Relaxed structures: Fm-3m BaS(100) on C2/c Y2SiO5(10-1)

4 cells of BaS(100) on 1 of Y2SiO5(10-1), with [001] along [010]; the film is strained by +5.0% and −2.3% in the plane and −0.2% along its normal. The learned potential PET-MAD placed the film on the substrate, for up to three pairs of terminations. DFT then relaxed up to 6 Å on each side of the interface, with the rest of the substrate held and the rest of the film rigid, and the same atoms of each slab alone.

The interface (24 Ba, 80 O, 24 S, 16 Si and 32 Y atoms), relaxed in r2SCAN+rVV10:
176
Lattice="6.704 0 0 0 12.4875 0 0 0 51.2" pbc="T T F"
O 2.984 3.178 6.886
O 0.395 9.418 6.861
O 1.784 0.654 7.023
O 1.585 6.897 7.026
Y 1.71 4.808 7.586
Y 1.655 11.051 7.58
Si 2.59 1.858 7.736
Si 0.768 8.102 7.725
O 6.327 4.35 7.816
O 3.739 10.589 7.817
Y 5.967 2.315 8.53
Y 4.083 8.552 8.532
O 3.911 1.316 8.573
O 6.143 7.563 8.552
O 1.522 2.506 8.851
O 1.824 8.751 8.851
O 6.327 0.091 9.218
O 3.731 6.327 9.218
Y 5.83 5.545 9.622
Y 4.233 11.784 9.626
O 1.383 5.298 9.799
O 1.971 11.54 9.795
O 5.968 3.351 10.412
O 4.085 9.591 10.414
Si 2.751 5.924 10.459
Si 0.605 12.168 10.455
Y 1.646 3.095 10.989
Y 1.706 9.342 10.988
O 3.372 4.613 11.193
O 6.68 10.858 11.185
O 0.918 0.916 11.425
O 2.44 7.162 11.425
O 5.743 5.852 11.943
O 4.314 12.095 11.945
O 3.344 2.121 12.23
O 0.009 8.365 12.23
Y 5.062 3.652 12.421
Y 4.994 9.896 12.421
O 0.649 3.321 12.901
O 2.703 9.565 12.901
Si 3.963 0.807 12.972
Si 6.093 7.051 12.972
Y 0.849 1.166 13.644
Y 2.503 7.409 13.644
O 5.29 1.431 13.716
O 4.766 7.675 13.716
O 2.914 0.32 14.119
O 0.438 6.564 14.119
O 2.914 5.276 14.319
O 0.438 11.52 14.319
O 5.29 4.165 14.721
O 4.766 10.408 14.721
Y 0.849 4.43 14.794
Y 2.503 10.674 14.794
O 0.649 2.274 15.536
Si 3.963 4.789 15.465
O 2.703 8.518 15.536
Si 6.093 11.032 15.465
Y 5.062 1.943 16.016
Y 4.994 8.187 16.016
O 3.344 3.474 16.207
O 0.009 9.718 16.207
O 4.334 6.005 16.458
O 5.722 12.249 16.458
O 0.982 4.715 17.045
O 2.37 10.959 17.045
O 3.361 1.002 17.296
O 6.695 7.246 17.296
Y 1.642 2.533 17.487
Y 1.71 8.777 17.487
O 6.055 2.202 17.967
Si 0.611 5.932 18.038
O 4.001 8.446 17.967
Si 2.741 12.175 18.038
Y 5.855 0.046 18.71
Y 4.201 6.29 18.71
O 1.414 0.312 18.782
O 1.938 6.556 18.782
O 6.266 5.444 19.185
O 3.79 11.688 19.185
O 3.79 4.157 19.385
O 6.266 10.4 19.385
O 1.414 3.046 19.787
O 1.938 9.289 19.787
Y 5.855 3.311 19.86
Y 4.201 9.555 19.86
Si 2.741 3.669 20.531
Si 0.611 9.913 20.531
O 6.055 1.155 20.602
O 4.001 7.399 20.602
Y 1.642 0.824 21.083
Y 1.71 7.068 21.083
O 3.38 2.345 21.245
O 6.676 8.588 21.245
O 2.379 4.881 21.535
O 0.973 11.125 21.535
O 5.801 3.561 22.112
O 4.254 9.805 22.112
O 0.063 6.099 22.416
O 3.289 12.343 22.416
Y 5.083 1.376 22.515
Y 4.973 7.62 22.515
O 0.716 1.127 23.087
Si 6.072 4.792 23.106
O 2.636 7.371 23.087
Si 3.984 11.036 23.106
O 4.679 5.435 23.687
O 5.376 11.679 23.687
Y 2.398 5.234 23.798
Y 0.954 11.477 23.798
O 2.835 3.054 24.381
O 0.315 4.38 24.384
O 0.516 9.298 24.38
O 3.037 10.624 24.384
O 5.279 1.874 24.715
O 4.777 8.118 24.715
Y 0.845 2.186 25.059
Y 2.506 8.429 25.06
Si 3.97 2.562 25.433
Si 6.086 8.806 25.433
O 0.513 0.083 25.725
O 2.839 6.326 25.724
Y 4.978 5.941 25.944
Y 5.078 12.185 25.944
O 3.379 1.289 26.271
O 4.532 3.812 26.277
O 6.678 7.532 26.27
O 5.526 10.056 26.277
S 1.169 3.026 28.06
Ba 1.619 6.164 28.124
S 2.184 9.27 28.057
Ba 1.733 12.408 28.124
Ba 4.773 2.917 28.637
Ba 5.282 9.16 28.637
S 4.894 6.059 28.651
S 5.161 12.303 28.651
Ba 1.566 3.026 31.555
S 1.642 6.152 31.561
Ba 1.786 9.27 31.555
S 1.709 12.396 31.561
S 4.949 3.01 31.731
Ba 5.006 6.123 31.7
S 5.106 9.254 31.731
Ba 5.051 12.367 31.7
S 1.676 3.018 34.826
Ba 5.028 3.018 34.826
Ba 1.676 6.14 34.826
S 5.028 6.14 34.826
S 1.676 9.262 34.826
Ba 5.028 9.262 34.826
Ba 1.676 12.384 34.826
S 5.028 12.384 34.826
Ba 1.676 3.018 38.013
S 5.028 3.018 38.013
S 1.676 6.14 38.013
Ba 5.028 6.14 38.013
Ba 1.676 9.262 38.013
S 5.028 9.262 38.013
S 1.676 12.384 38.013
Ba 5.028 12.384 38.013
S 1.671 3.023 41.215
Ba 5.035 3.02 41.207
Ba 1.684 6.142 41.207
S 5.023 6.144 41.215
S 1.671 9.266 41.215
Ba 5.035 9.264 41.207
Ba 1.684 12.386 41.207
S 5.023 12.388 41.215
Ba 1.678 3.016 44.331
S 5.031 3.018 44.33
S 1.679 6.14 44.33
Ba 5.03 6.138 44.331
Ba 1.678 9.26 44.331
S 5.031 9.261 44.33
S 1.679 12.383 44.33
Ba 5.03 12.382 44.331

The strained slab of Fm-3m BaS(100) alone (24 Ba and 24 S atoms), relaxed in r2SCAN+rVV10:
48
Lattice="6.704 0 0 0 12.4875 0 0 0 30.24" pbc="T T F"
S 1.679 3.015 7.209
Ba 5.031 3.013 7.211
Ba 1.679 6.135 7.211
S 5.031 6.137 7.209
S 1.679 9.259 7.209
Ba 5.031 9.257 7.211
Ba 1.679 12.379 7.211
S 5.031 12.381 7.209
Ba 1.677 3.017 10.331
S 5.027 3.019 10.324
S 1.675 6.141 10.324
Ba 5.029 6.139 10.331
Ba 1.677 9.261 10.331
S 5.027 9.263 10.324
S 1.675 12.384 10.324
Ba 5.029 12.382 10.331
S 1.676 3.017 13.526
Ba 5.027 3.017 13.526
Ba 1.676 6.138 13.526
S 5.027 6.138 13.526
S 1.676 9.26 13.526
Ba 5.027 9.26 13.526
Ba 1.676 12.382 13.526
S 5.027 12.382 13.526
Ba 1.676 3.017 16.713
S 5.027 3.017 16.713
S 1.676 6.138 16.713
Ba 5.027 6.138 16.713
Ba 1.676 9.26 16.713
S 5.027 9.26 16.713
S 1.676 12.382 16.713
Ba 5.027 12.382 16.713
S 1.671 3.021 19.915
Ba 5.035 3.019 19.907
Ba 1.683 6.141 19.907
S 5.023 6.143 19.915
S 1.671 9.265 19.915
Ba 5.035 9.263 19.907
Ba 1.683 12.384 19.907
S 5.023 12.387 19.915
Ba 1.678 3.015 23.031
S 5.03 3.016 23.03
S 1.678 6.138 23.03
Ba 5.03 6.137 23.031
Ba 1.678 9.258 23.031
S 5.03 9.26 23.03
S 1.678 12.382 23.03
Ba 5.03 12.38 23.031

The interface (24 Ba, 80 O, 24 S, 16 Si and 32 Y atoms), relaxed in r2SCAN+rVV10:
176
Lattice="6.704 0 0 0 12.4875 0 0 0 51.2" pbc="T T F"
O 3.948 6.205 6.776
O 6.107 12.444 6.778
O 1.373 5.324 7.214
O 1.976 11.562 7.212
Y 5.903 5.537 7.362
Y 4.15 11.778 7.358
Si 2.784 5.902 7.843
Si 0.568 12.144 7.845
O 6 3.556 7.968
O 4.055 9.799 7.969
Y 1.461 3.179 8.476
Y 1.892 9.421 8.476
O 0.897 0.965 8.783
O 3.217 4.616 8.784
O 2.464 7.208 8.786
O 0.14 10.86 8.791
O 5.678 5.846 9.501
O 4.377 12.091 9.497
O 3.307 2.072 9.617
O 0.044 8.314 9.618
Y 4.96 3.655 9.896
Y 5.098 9.901 9.896
Si 3.933 0.823 10.448
O 0.611 3.321 10.407
O 2.741 9.565 10.407
Si 6.122 7.066 10.452
Y 0.798 1.146 11.073
Y 2.554 7.391 11.075
O 5.234 1.468 11.208
O 4.821 7.712 11.21
O 2.868 0.327 11.567
O 0.482 6.572 11.573
O 2.921 5.271 11.809
O 0.429 11.515 11.809
O 5.29 4.165 12.212
O 4.766 10.408 12.212
Y 0.849 4.43 12.284
Y 2.503 10.674 12.284
O 0.649 2.274 13.027
Si 3.963 4.789 12.956
O 2.703 8.518 13.027
Si 6.093 11.032 12.956
Y 5.062 1.943 13.507
Y 4.994 8.187 13.507
O 3.344 3.474 13.698
O 0.009 9.718 13.698
O 4.334 6.005 13.949
O 5.722 12.249 13.949
O 0.982 4.715 14.536
O 2.37 10.959 14.536
O 3.361 1.002 14.787
O 6.695 7.246 14.787
Y 1.642 2.533 14.978
Y 1.71 8.777 14.978
O 6.055 2.202 15.458
Si 0.611 5.932 15.529
O 4.001 8.446 15.458
Si 2.741 12.175 15.529
Y 5.855 0.046 16.201
Y 4.201 6.29 16.201
O 1.414 0.312 16.273
O 1.938 6.556 16.273
O 6.266 5.444 16.676
O 3.79 11.688 16.676
O 3.79 4.157 16.876
O 6.266 10.4 16.876
O 1.414 3.046 17.278
O 1.938 9.289 17.278
Y 5.855 3.311 17.351
Y 4.201 9.555 17.351
Si 2.741 3.669 18.022
Si 0.611 9.913 18.022
O 6.055 1.155 18.093
O 4.001 7.399 18.093
Y 1.642 0.824 18.573
Y 1.71 7.068 18.573
O 3.361 2.355 18.765
O 6.695 8.599 18.765
O 2.37 4.886 19.015
O 0.982 11.13 19.015
O 5.722 3.596 19.602
O 4.334 9.84 19.602
O 0.009 6.127 19.853
O 3.344 12.37 19.853
Y 5.062 1.414 20.044
Y 4.994 7.658 20.044
O 0.649 1.083 20.524
O 2.703 7.327 20.524
Si 6.093 4.812 20.596
Si 3.963 11.056 20.596
Y 2.52 5.176 21.291
Y 0.832 11.42 21.291
O 4.78 5.447 21.354
O 5.276 11.691 21.354
O 0.46 4.321 21.712
O 2.892 10.565 21.712
O 2.907 3.02 21.976
O 0.446 9.264 21.973
O 5.258 1.917 22.357
Y 0.834 2.206 22.39
O 4.799 8.161 22.357
Y 2.518 8.45 22.39
Si 3.977 2.608 23.127
Si 6.08 8.852 23.125
O 0.664 0.061 23.189
O 2.69 6.305 23.189
Y 4.99 6.066 23.682
Y 5.068 12.31 23.683
O 4.392 3.884 24.013
O 5.667 10.128 24.012
O 3.422 1.403 24.071
O 6.637 7.647 24.069
O 0.897 2.462 24.584
O 2.457 8.706 24.584
O 0.045 5.081 24.765
O 3.31 11.325 24.766
Y 1.581 0.335 25.199
Y 1.774 6.579 25.199
Si 0.564 3.731 25.51
Si 2.79 9.974 25.51
O 4.035 6.187 25.726
O 6.024 12.43 25.726
Y 4.14 4.136 26.218
O 1.944 4.314 26.2
Y 5.919 10.379 26.217
O 1.41 10.557 26.2
O 6.204 3.286 26.654
O 3.855 9.528 26.653
S 2.093 1.112 28.018
S 1.262 7.355 28.02
Ba 5.393 1.178 28.177
Ba 4.667 7.423 28.181
Ba 1.162 4.267 28.707
Ba 2.192 10.511 28.706
S 4.373 4.401 28.878
S 5.685 10.644 28.877
S 5.15 1.236 31.64
S 4.909 7.48 31.64
Ba 1.772 1.206 31.675
Ba 1.583 7.449 31.675
S 1.513 4.328 31.823
Ba 4.893 4.352 31.827
S 1.841 10.572 31.823
Ba 5.166 10.596 31.826
S 1.678 1.219 34.929
Ba 5.03 1.219 34.929
Ba 1.678 4.341 34.929
S 5.03 4.341 34.929
S 1.678 7.463 34.929
Ba 5.03 7.463 34.929
Ba 1.678 10.585 34.929
S 5.03 10.585 34.929
Ba 1.678 1.219 38.117
S 5.03 1.219 38.117
S 1.678 4.341 38.117
Ba 5.03 4.341 38.117
Ba 1.678 7.463 38.117
S 5.03 7.463 38.117
S 1.678 10.585 38.117
Ba 5.03 10.585 38.117
S 1.673 1.224 41.319
Ba 5.037 1.221 41.31
Ba 1.685 4.343 41.31
S 5.025 4.346 41.319
S 1.673 7.467 41.319
Ba 5.037 7.465 41.31
Ba 1.685 10.587 41.31
S 5.025 10.589 41.319
Ba 1.68 1.217 44.434
S 5.032 1.219 44.433
S 1.68 4.341 44.433
Ba 5.032 4.339 44.434
Ba 1.68 7.461 44.434
S 5.032 7.463 44.433
S 1.68 10.585 44.433
Ba 5.032 10.583 44.434
